Relaxed crystal structures

NaOs2Si2 (I4/mmm), relaxed in r2SCAN:
{"group": "I4/mmm", "cell": {"a": 4.058, "c": 9.954}, "sites": [["Na", "2a", 0, 0, 0], ["Os", "4d", 0, 0.5, 0.25], ["Si", "4e", 0, 0, 0.3761]]}

LiOs2Si2 (I4/mmm), relaxed in r2SCAN:
{"group": "I4/mmm", "cell": {"a": 4.024, "c": 9.768}, "sites": [["Li", "2a", 0, 0, 0], ["Os", "4d", 0, 0.5, 0.25], ["Si", "4e", 0, 0, 0.3788]]}

CaRe2Si2 (I4/mmm), relaxed in PBEsol:
{"group": "I4/mmm", "cell": {"a": 4.016, "c": 10.532}, "sites": [["Ca", "2a", 0, 0, 0], ["Re", "4d", 0, 0.5, 0.25], ["Si", "4e", 0, 0, 0.3824]]}
